Relaxed structures from a DFT study of InMe3 adsorbed on bare monoclinic HfO2(-111)

They can include metastable forms and reference structures, such as a clean host or a free molecule. Learned potentials proposed many of the starting structures, and made any amorphous part.

A slab (C3H9Hf36InO72), relaxed in r2SCAN+rVV10 with the first 36 atoms held:
121
Lattice="11.8704 0 0 -4.9449 11.0328 0 0 0 30" pbc="T T F"
O 7.925 3.174 5
O 2.319 6.852 5
O -3.286 10.529 5
O 10.59 0.415 5.448
O 4.985 4.093 5.448
O -0.62 7.771 5.448
O 4.385 0.5 5.553
O -1.22 4.177 5.553
O 5.045 7.855 5.553
O 8.164 0.628 5.949
Hf 9.442 2.306 5.904
O 2.559 4.306 5.949
Hf 3.837 5.984 5.904
O -3.046 7.983 5.949
Hf -1.768 9.662 5.904
O 1.771 1.988 6.135
O 8.036 5.665 6.135
O 2.431 9.343 6.135
Hf 3.791 2.556 6.16
Hf -1.815 6.234 6.16
Hf 4.451 9.911 6.16
Hf 6.25 0.095 6.445
Hf 0.579 0.316 6.425
Hf 0.645 3.773 6.445
Hf 6.844 3.994 6.425
Hf 6.91 7.45 6.445
Hf 1.239 7.671 6.425
O 5.826 2.099 6.943
O 0.221 5.776 6.943
O 6.486 9.454 6.943
O -0.571 2.208 7.154
O 5.695 5.886 7.154
O 0.089 9.564 7.154
O 8.513 3.061 7.492
O 2.908 6.738 7.492
O -2.697 10.416 7.492
O 3.737 2.89 8.131
O -1.868 6.563 8.128
O 4.396 10.249 8.132
O 6.64 0.181 8.499
O 1.031 3.859 8.5
O 7.295 7.536 8.495
O 0.225 0.271 8.738
O 6.491 3.938 8.734
O 0.886 7.616 8.731
Hf 5.488 2.022 9.031
Hf -0.115 5.7 9.03
Hf 6.141 9.385 9.037
O 4.217 0.43 9.193
O -1.39 4.108 9.208
O 4.874 7.785 9.195
Hf -0.296 2.25 9.308
Hf 5.98 5.918 9.27
Hf 0.376 9.594 9.272
Hf 8.542 3.536 9.502
Hf 2.935 7.214 9.502
Hf -2.671 10.891 9.485
O 9.637 1.671 9.58
O 4.04 5.346 9.57
O -1.567 9.027 9.566
Hf 2.771 3.762 9.736
Hf -2.838 7.436 9.73
Hf 8.377 0.068 9.751
O 1.763 1.839 10.042
O 8.028 5.512 10.037
O 2.421 9.186 10.04
O 7.225 1.921 10.282
O 1.614 5.592 10.281
O -3.985 9.282 10.262
O 4.516 2.879 10.643
O -1.081 6.572 10.633
O 5.173 10.235 10.653
O -0.272 2.708 11.328
O 6 6.396 11.275
O 0.395 10.064 11.28
O 8.838 3.58 11.648
O 3.217 7.23 11.617
O -2.38 10.934 11.605
O 2.43 3.674 11.823
O -3.183 7.373 11.804
O 3.068 11.014 11.833
Hf 1.437 1.751 12.27
Hf 7.613 1.994 12.319
Hf 7.668 5.469 12.327
Hf 1.999 5.667 12.336
Hf 2.075 9.127 12.344
Hf -3.604 9.358 12.312
O 0.229 0.109 12.602
Hf 4.467 3.219 12.614
O 6.485 3.786 12.617
Hf -1.137 6.923 12.595
O 0.882 7.457 12.631
Hf 5.123 10.568 12.645
O 5.703 1.471 12.844
O 6.367 8.814 12.825
O 0.091 5.135 12.88
Hf 5.074 7.146 12.871
Hf -0.52 10.824 12.87
Hf -1.244 3.505 12.967
O 9.496 1.558 13.141
O 3.865 5.267 13.226
O -1.739 8.962 13.213
O 3.269 1.675 13.314
O -2.339 5.421 13.265
O 3.925 9.01 13.318
O 0.404 2.56 13.787
O 6.592 6.27 13.767
O 0.99 9.947 13.773
H 8.89 3.557 14.818
H 6.339 10.419 14.927
H 9.64 0.05 15.278
C 9.781 3.552 15.461
C 10.684 0.005 15.604
In -0.375 2.031 15.727
H -1.864 4.593 15.698
H 9.369 3.121 16.385
H 5.746 10.51 16.559
H 2.042 2.376 16.933
H 1.166 3.915 16.94
C 1.071 2.842 17.107
H 0.788 2.671 18.145

A slab (C3H9Hf36InO72), relaxed in r2SCAN+rVV10 with the first 36 atoms held:
121
Lattice="11.8704 0 0 -4.9449 11.0328 0 0 0 30" pbc="T T F"
O 7.925 3.174 5
O 2.319 6.852 5
O -3.286 10.529 5
O 10.59 0.415 5.448
O 4.985 4.093 5.448
O -0.62 7.771 5.448
O 4.385 0.5 5.553
O -1.22 4.177 5.553
O 5.045 7.855 5.553
O 8.164 0.628 5.949
Hf 9.442 2.306 5.904
O 2.559 4.306 5.949
Hf 3.837 5.984 5.904
O -3.046 7.983 5.949
Hf -1.768 9.662 5.904
O 1.771 1.988 6.135
O 8.036 5.665 6.135
O 2.431 9.343 6.135
Hf 3.791 2.556 6.16
Hf -1.815 6.234 6.16
Hf 4.451 9.911 6.16
Hf 6.25 0.095 6.445
Hf 0.579 0.316 6.425
Hf 0.645 3.773 6.445
Hf 6.844 3.994 6.425
Hf 6.91 7.45 6.445
Hf 1.239 7.671 6.425
O 5.826 2.099 6.943
O 0.221 5.776 6.943
O 6.486 9.454 6.943
O -0.571 2.208 7.154
O 5.695 5.886 7.154
O 0.089 9.564 7.154
O 8.513 3.061 7.492
O 2.908 6.738 7.492
O -2.697 10.416 7.492
O 3.738 2.89 8.131
O -1.868 6.562 8.128
O 4.396 10.249 8.132
O 6.64 0.182 8.499
O 1.031 3.859 8.5
O 7.295 7.536 8.495
O 0.225 0.271 8.738
O 6.491 3.938 8.734
O 0.886 7.616 8.73
Hf 5.488 2.022 9.031
Hf -0.114 5.701 9.03
Hf 6.142 9.385 9.036
O 4.217 0.43 9.193
O -1.39 4.108 9.209
O 4.874 7.785 9.195
Hf -0.296 2.251 9.309
Hf 5.981 5.918 9.27
Hf 0.377 9.594 9.272
Hf 8.542 3.536 9.502
Hf 2.935 7.214 9.502
Hf -2.67 10.891 9.485
O 9.637 1.671 9.58
O 4.04 5.346 9.57
O -1.567 9.027 9.566
Hf 2.771 3.763 9.735
Hf -2.838 7.436 9.729
Hf 8.377 0.069 9.75
O 1.764 1.84 10.042
O 8.029 5.512 10.038
O 2.421 9.186 10.04
O 7.226 1.921 10.282
O 1.614 5.593 10.281
O -3.985 9.282 10.262
O 4.516 2.88 10.643
O -1.08 6.573 10.633
O 5.173 10.235 10.652
O -0.272 2.706 11.329
O 6.001 6.397 11.275
O 0.395 10.064 11.28
O 8.839 3.579 11.649
O 3.218 7.231 11.617
O -2.38 10.934 11.605
O 2.431 3.674 11.823
O -3.183 7.373 11.803
O 3.068 11.014 11.832
Hf 1.438 1.752 12.268
Hf 7.614 1.994 12.319
Hf 7.668 5.469 12.327
Hf 1.999 5.668 12.336
Hf 2.076 9.128 12.344
Hf -3.603 9.359 12.312
O 0.23 0.109 12.603
Hf 4.468 3.219 12.613
O 6.486 3.786 12.616
Hf -1.136 6.924 12.595
O 0.883 7.457 12.631
Hf 5.124 10.568 12.643
O 5.704 1.471 12.844
O 6.368 8.814 12.825
O 0.091 5.136 12.879
Hf 5.074 7.146 12.871
Hf -0.519 10.824 12.87
Hf -1.245 3.507 12.969
O 9.497 1.555 13.142
O 3.865 5.268 13.226
O -1.739 8.963 13.213
O 3.27 1.675 13.313
O -2.338 5.423 13.264
O 3.925 9.011 13.319
O 0.407 2.563 13.786
O 6.592 6.27 13.767
O 0.991 9.947 13.773
H 8.882 3.559 14.801
H 6.367 10.434 14.937
H 9.666 0.052 15.293
C 9.771 3.549 15.448
C 10.711 0.015 15.617
In -0.366 2.046 15.729
H -1.888 4.588 15.706
H 9.357 3.095 16.36
H 5.779 10.522 16.573
H 1.246 3.942 16.81
H 1.983 2.357 17.092
C 1.046 2.913 17.11
H 0.664 2.914 18.131

A slab (C3H9Hf36InO72), relaxed in r2SCAN+rVV10 with the first 36 atoms held:
121
Lattice="11.8704 0 0 -4.9449 11.0328 0 0 0 30" pbc="T T F"
O 7.925 3.174 5
O 2.319 6.852 5
O -3.286 10.529 5
O 10.59 0.415 5.448
O 4.985 4.093 5.448
O -0.62 7.771 5.448
O 4.385 0.5 5.553
O -1.22 4.177 5.553
O 5.045 7.855 5.553
O 8.164 0.628 5.949
Hf 9.442 2.306 5.904
O 2.559 4.306 5.949
Hf 3.837 5.984 5.904
O -3.046 7.983 5.949
Hf -1.768 9.662 5.904
O 1.771 1.988 6.135
O 8.036 5.665 6.135
O 2.431 9.343 6.135
Hf 3.791 2.556 6.16
Hf -1.815 6.234 6.16
Hf 4.451 9.911 6.16
Hf 6.25 0.095 6.445
Hf 0.579 0.316 6.425
Hf 0.645 3.773 6.445
Hf 6.844 3.994 6.425
Hf 6.91 7.45 6.445
Hf 1.239 7.671 6.425
O 5.826 2.099 6.943
O 0.221 5.776 6.943
O 6.486 9.454 6.943
O -0.571 2.208 7.154
O 5.695 5.886 7.154
O 0.089 9.564 7.154
O 8.513 3.061 7.492
O 2.908 6.738 7.492
O -2.697 10.416 7.492
O 3.736 2.894 8.132
O -1.868 6.568 8.131
O 4.397 10.24 8.128
O 6.635 0.18 8.495
O 1.034 3.859 8.499
O 7.296 7.537 8.5
O 0.226 0.261 8.731
O 6.49 3.949 8.737
O 0.886 7.615 8.734
Hf 5.481 2.03 9.036
Hf -0.117 5.7 9.031
Hf 6.151 9.378 9.03
O 4.214 0.43 9.195
O -1.388 4.108 9.193
O 4.875 7.785 9.208
Hf -0.284 2.239 9.272
Hf 5.969 5.928 9.309
Hf 0.375 9.595 9.269
Hf 8.54 3.536 9.485
Hf 2.937 7.213 9.502
Hf -2.67 10.892 9.502
O 9.643 1.672 9.566
O 4.032 5.349 9.58
O -1.565 9.023 9.57
Hf 8.372 0.081 9.729
Hf -2.834 7.44 9.736
Hf 2.772 3.746 9.75
O 1.761 1.831 10.04
O 8.029 5.517 10.042
O 2.423 9.19 10.038
O 7.225 1.927 10.261
O 1.62 5.599 10.282
O -3.991 9.27 10.281
O -1.089 6.557 10.643
O 5.185 10.25 10.633
O 4.512 2.879 10.652
O -0.265 2.709 11.28
O 5.993 6.385 11.328
O 0.395 10.074 11.275
O 8.831 3.579 11.605
O 3.233 7.257 11.648
O -2.388 10.909 11.617
O 8.027 0.018 11.803
O 2.408 3.659 11.833
O -3.175 7.352 11.823
Hf 1.415 1.772 12.344
Hf 7.606 2.004 12.311
Hf 7.702 5.43 12.27
Hf 2.008 5.672 12.319
Hf 2.062 9.146 12.327
Hf -3.606 9.345 12.336
O 0.222 0.102 12.631
Hf 4.463 3.213 12.644
O 6.495 3.787 12.601
Hf -1.138 6.897 12.614
O 0.88 7.464 12.617
Hf 5.129 10.601 12.595
O 5.707 1.459 12.825
O 0.098 5.148 12.844
Hf -1.18 3.469 12.87
O 6.357 8.813 12.88
Hf -0.531 10.824 12.871
Hf 5.02 7.184 12.967
O 3.892 5.234 13.141
O 9.471 1.607 13.213
O -1.74 8.945 13.226
O 3.265 1.656 13.319
O -2.335 5.353 13.314
O 3.927 9.1 13.264
O 0.33 2.592 13.773
O 6.669 6.239 13.787
O 0.987 9.948 13.767
H 3.273 7.233 14.807
H 5.7 3.083 14.927
H 4.052 3.73 15.284
C 4.164 7.23 15.451
C 5.097 3.691 15.609
In 5.892 5.722 15.73
H 4.379 8.271 15.697
H 3.753 6.788 16.37
H 5.111 3.16 16.561
H 7.442 7.633 16.879
H 8.278 6.076 17.006
C 7.314 6.575 17.11
H 6.986 6.479 18.144

A slab (C3H9Hf36InO72), relaxed in r2SCAN+rVV10 with the first 36 atoms held:
121
Lattice="11.8704 0 0 -4.9449 11.0328 0 0 0 30" pbc="T T F"
O 7.925 3.174 5
O 2.319 6.852 5
O -3.286 10.529 5
O 10.59 0.415 5.448
O 4.985 4.093 5.448
O -0.62 7.771 5.448
O 4.385 0.5 5.553
O -1.22 4.177 5.553
O 5.045 7.855 5.553
O 8.164 0.628 5.949
Hf 9.442 2.306 5.904
O 2.559 4.306 5.949
Hf 3.837 5.984 5.904
O -3.046 7.983 5.949
Hf -1.768 9.662 5.904
O 1.771 1.988 6.135
O 8.036 5.665 6.135
O 2.431 9.343 6.135
Hf 3.791 2.556 6.16
Hf -1.815 6.234 6.16
Hf 4.451 9.911 6.16
Hf 6.25 0.095 6.445
Hf 0.579 0.316 6.425
Hf 0.645 3.773 6.445
Hf 6.844 3.994 6.425
Hf 6.91 7.45 6.445
Hf 1.239 7.671 6.425
O 5.826 2.099 6.943
O 0.221 5.776 6.943
O 6.486 9.454 6.943
O -0.571 2.208 7.154
O 5.695 5.886 7.154
O 0.089 9.564 7.154
O 8.513 3.061 7.492
O 2.908 6.738 7.492
O -2.697 10.416 7.492
O 3.737 2.89 8.131
O -1.869 6.562 8.128
O 4.396 10.248 8.132
O 6.639 0.182 8.499
O 1.03 3.859 8.501
O 7.295 7.536 8.495
O 0.225 0.271 8.738
O 6.491 3.938 8.734
O 0.885 7.616 8.73
Hf 5.488 2.022 9.031
Hf -0.115 5.701 9.03
Hf 6.142 9.385 9.036
O 4.217 0.43 9.193
O -1.39 4.107 9.211
O 4.874 7.785 9.195
Hf -0.296 2.251 9.31
Hf 5.98 5.917 9.27
Hf 0.376 9.594 9.272
Hf 8.542 3.535 9.502
Hf 2.935 7.214 9.501
Hf -2.671 10.892 9.485
O 9.636 1.671 9.579
O 4.04 5.346 9.57
O -1.568 9.028 9.566
Hf 8.376 0.069 9.749
Hf 2.771 3.762 9.736
Hf -2.838 7.436 9.729
O 1.763 1.84 10.042
O 8.028 5.512 10.039
O 2.421 9.186 10.039
O 7.225 1.921 10.282
O 1.614 5.593 10.281
O -3.986 9.283 10.262
O 4.516 2.88 10.643
O -1.081 6.574 10.632
O 5.172 10.235 10.65
O -0.273 2.702 11.331
O 6 6.397 11.276
O 0.394 10.063 11.28
O 3.217 7.231 11.617
O -2.381 10.935 11.606
O 8.838 3.579 11.651
O 2.43 3.674 11.823
O -3.184 7.374 11.802
O 3.065 11.013 11.83
Hf 1.434 1.753 12.271
Hf 7.613 1.992 12.319
Hf 7.666 5.469 12.326
Hf 1.998 5.668 12.336
Hf 2.075 9.128 12.345
Hf -3.604 9.359 12.312
O 0.23 0.109 12.607
Hf 4.467 3.219 12.613
O 6.485 3.786 12.616
Hf -1.136 6.926 12.594
O 0.883 7.457 12.633
Hf 5.123 10.567 12.64
O 5.703 1.47 12.844
O 6.367 8.814 12.825
O 0.09 5.136 12.878
Hf 5.073 7.147 12.871
Hf -0.52 10.825 12.87
Hf -1.249 3.509 12.971
O 9.497 1.548 13.139
O 3.864 5.267 13.227
O -1.74 8.963 13.214
O 3.269 1.675 13.314
O -2.339 5.427 13.262
O 3.925 9.012 13.32
O 0.406 2.566 13.79
O 6.591 6.27 13.767
O 0.99 9.947 13.773
H 8.849 3.556 14.758
H 6.392 10.454 14.952
H 9.685 0.053 15.308
C 9.73 3.538 15.415
C 10.73 0.027 15.633
In -0.373 2.066 15.733
H -1.955 4.571 15.713
H 9.311 3.041 16.303
H 5.805 10.538 16.591
H 1.231 4.005 16.729
C 0.958 3.028 17.13
H 1.865 2.444 17.276
H 0.479 3.171 18.098

A slab (C3H9Hf36InO72), relaxed in r2SCAN+rVV10 with the first 36 atoms held:
121
Lattice="11.8704 0 0 -4.9449 11.0328 0 0 0 30" pbc="T T F"
O 7.925 3.174 5
O 2.319 6.852 5
O -3.286 10.529 5
O 10.59 0.415 5.448
O 4.985 4.093 5.448
O -0.62 7.771 5.448
O 4.385 0.5 5.553
O -1.22 4.177 5.553
O 5.045 7.855 5.553
O 8.164 0.628 5.949
Hf 9.442 2.306 5.904
O 2.559 4.306 5.949
Hf 3.837 5.984 5.904
O -3.046 7.983 5.949
Hf -1.768 9.662 5.904
O 1.771 1.988 6.135
O 8.036 5.665 6.135
O 2.431 9.343 6.135
Hf 3.791 2.556 6.16
Hf -1.815 6.234 6.16
Hf 4.451 9.911 6.16
Hf 6.25 0.095 6.445
Hf 0.579 0.316 6.425
Hf 0.645 3.773 6.445
Hf 6.844 3.994 6.425
Hf 6.91 7.45 6.445
Hf 1.239 7.671 6.425
O 5.826 2.099 6.943
O 0.221 5.776 6.943
O 6.486 9.454 6.943
O -0.571 2.208 7.154
O 5.695 5.886 7.154
O 0.089 9.564 7.154
O 8.513 3.061 7.492
O 2.908 6.738 7.492
O -2.697 10.416 7.492
O 3.738 2.896 8.13
O -1.869 6.581 8.133
O 4.401 10.258 8.124
O 6.633 0.185 8.495
O 1.034 3.858 8.496
O 7.303 7.537 8.498
O 0.227 0.263 8.737
O 6.493 3.944 8.732
O 0.885 7.619 8.733
Hf 5.484 2.024 9.034
Hf -0.122 5.705 9.031
Hf 6.154 9.376 9.037
O 4.209 0.431 9.197
O -1.395 4.109 9.173
O 4.876 7.783 9.177
Hf -0.291 2.244 9.27
Hf 5.982 5.923 9.274
Hf 0.375 9.598 9.273
Hf 8.538 3.546 9.497
Hf 2.936 7.222 9.498
Hf -2.675 10.873 9.502
O 9.651 1.673 9.595
O 4.042 5.351 9.577
O -1.562 9.025 9.582
Hf 8.369 0.078 9.73
Hf 2.773 3.769 9.734
Hf -2.843 7.44 9.759
O 1.766 1.832 10.044
O 8.03 5.52 10.049
O 2.423 9.196 10.033
O 7.223 1.927 10.275
O 1.617 5.6 10.275
O -3.985 9.272 10.294
O 4.518 2.887 10.644
O -1.095 6.551 10.649
O 5.136 10.203 10.621
O -0.227 2.802 11.267
O 6.011 6.422 11.278
O 0.424 10.106 11.274
O 8.848 3.574 11.615
O 3.233 7.25 11.611
O -2.372 10.93 11.637
O 8.036 0.014 11.825
O 2.434 3.686 11.82
O -3.184 7.377 11.851
Hf 1.452 1.765 12.252
Hf 7.616 2.014 12.325
Hf 2.013 5.684 12.329
Hf 2.086 9.14 12.338
O 0.171 0.158 12.398
Hf 7.679 5.481 12.35
Hf -3.588 9.378 12.396
Hf 4.473 3.237 12.616
O 6.494 3.805 12.608
Hf -1.125 6.906 12.616
O 0.892 7.467 12.603
Hf 5.121 10.594 12.579
Hf -1.197 3.487 12.848
O 6.356 8.859 12.839
O 5.712 1.49 12.857
O 0.119 5.142 12.89
Hf 5.08 7.17 12.868
Hf -0.499 10.828 12.873
O 9.495 1.615 13.199
O 3.878 5.286 13.214
O -1.647 8.921 13.159
O 3.273 1.698 13.292
O -2.325 5.352 13.313
O 3.933 9.041 13.314
O 0.342 2.538 13.768
O 6.599 6.297 13.771
O 1.015 9.956 13.769
H -2.988 10.863 14.31
H 7.358 10.008 14.813
C -3.671 10.627 15.136
H 2.436 3.692 15.734
In 0.644 1.646 15.815
H -3.091 10.074 15.876
H 9.803 1.145 16.04
H 10.101 2.867 16.306
H 3.276 2.261 16.353
C 2.356 2.843 16.42
C 10.469 1.86 16.523
H 2.266 3.235 17.434
H 10.405 1.717 17.603

A slab (C3H9Hf36InO72), relaxed in r2SCAN+rVV10 with the first 36 atoms held:
121
Lattice="11.8704 0 0 -4.9449 11.0328 0 0 0 30" pbc="T T F"
O 7.925 3.174 5
O 2.319 6.852 5
O -3.286 10.529 5
O 10.59 0.415 5.448
O 4.985 4.093 5.448
O -0.62 7.771 5.448
O 4.385 0.5 5.553
O -1.22 4.177 5.553
O 5.045 7.855 5.553
O 8.164 0.628 5.949
Hf 9.442 2.306 5.904
O 2.559 4.306 5.949
Hf 3.837 5.984 5.904
O -3.046 7.983 5.949
Hf -1.768 9.662 5.904
O 1.771 1.988 6.135
O 8.036 5.665 6.135
O 2.431 9.343 6.135
Hf 3.791 2.556 6.16
Hf -1.815 6.234 6.16
Hf 4.451 9.911 6.16
Hf 6.25 0.095 6.445
Hf 0.579 0.316 6.425
Hf 0.645 3.773 6.445
Hf 6.844 3.994 6.425
Hf 6.91 7.45 6.445
Hf 1.239 7.671 6.425
O 5.826 2.099 6.943
O 0.221 5.776 6.943
O 6.486 9.454 6.943
O -0.571 2.208 7.154
O 5.695 5.886 7.154
O 0.089 9.564 7.154
O 8.513 3.061 7.492
O 2.908 6.738 7.492
O -2.697 10.416 7.492
O 3.734 2.878 8.132
O -1.872 6.585 8.135
O 4.392 10.249 8.129
O 6.635 0.182 8.495
O 1.033 3.847 8.498
O 7.294 7.517 8.492
O 0.229 0.27 8.726
O 6.495 3.939 8.734
O 0.891 7.62 8.733
Hf 5.482 2.01 9.034
Hf -0.131 5.712 9.029
Hf 6.164 9.375 9.048
O 4.208 0.425 9.23
O -1.387 4.11 9.198
O 4.883 7.785 9.224
Hf -0.293 2.236 9.262
Hf 5.988 5.914 9.27
Hf 0.381 9.598 9.27
Hf 8.537 3.547 9.491
O 4.032 5.341 9.548
Hf 2.939 7.213 9.495
Hf -2.69 10.837 9.513
O 9.639 1.686 9.563
O -1.549 9.023 9.585
Hf 8.383 0.079 9.739
Hf 2.774 3.762 9.726
Hf -2.859 7.461 9.777
O 2.434 9.191 10.045
O 1.771 1.81 10.062
O 8.038 5.526 10.052
O -3.987 9.267 10.244
O 7.223 1.918 10.279
O 1.615 5.59 10.272
O 4.526 2.896 10.643
O -1.092 6.563 10.646
O 5.188 10.292 10.632
O -0.249 2.695 11.285
O 5.983 6.31 11.282
O 0.434 10.098 11.273
O 8.836 3.577 11.606
O 3.231 7.223 11.605
O -2.461 10.908 11.692
O 2.42 3.658 11.818
O 3.102 11.03 11.845
O -3.185 7.365 11.879
Hf 1.474 1.754 12.242
Hf 7.609 2.009 12.324
Hf 7.683 5.467 12.349
Hf 2.014 5.662 12.322
Hf 2.076 9.118 12.335
Hf 4.483 3.225 12.612
Hf -1.112 6.883 12.608
O 0.91 7.436 12.637
O 6.284 8.806 12.634
Hf -3.578 9.328 12.596
Hf 5.096 10.54 12.62
O 6.502 3.788 12.661
O 0.196 0.141 12.79
O 5.705 1.478 12.85
Hf -1.219 3.467 12.836
O 0.118 5.099 12.844
Hf 5.073 7.14 12.843
Hf -0.497 10.802 12.864
O -1.532 8.896 13.1
O 9.469 1.652 13.209
O 3.865 5.246 13.222
O 3.267 1.691 13.301
O -2.321 5.331 13.326
O 3.905 9.002 13.329
O 0.303 2.517 13.815
O 6.6 6.307 13.768
O 1.026 9.961 13.77
H 8.23 8.052 14.707
C -3.689 9.147 14.881
In 0.244 0.709 15.092
H 4.657 10.31 15.09
H 7.284 9.22 15.507
H -2.815 9.38 15.493
C 10.133 0.038 15.673
H 2.867 1.032 15.735
H 9.471 0.894 15.78
C 1.956 1.121 16.322
H 1.88 2.145 16.687
H 5.34 10.607 16.651
H 1.99 0.432 17.165

The free adsorbate (C3H9In), relaxed in r2SCAN+rVV10:
13
C3H9In
In 0.001 0 -0.006
C 1.852 0.633 0.932
H 2.545 -0.197 1.069
H 1.642 1.079 1.905
H 2.336 1.397 0.321
C -1.552 1.455 -0.424
H -1.209 2.476 -0.262
H -2.41 1.27 0.226
H -1.897 1.356 -1.455
C -0.299 -2.087 -0.514
H 0.483 -2.417 -1.201
H -0.224 -2.703 0.384
H -1.269 -2.26 -0.977
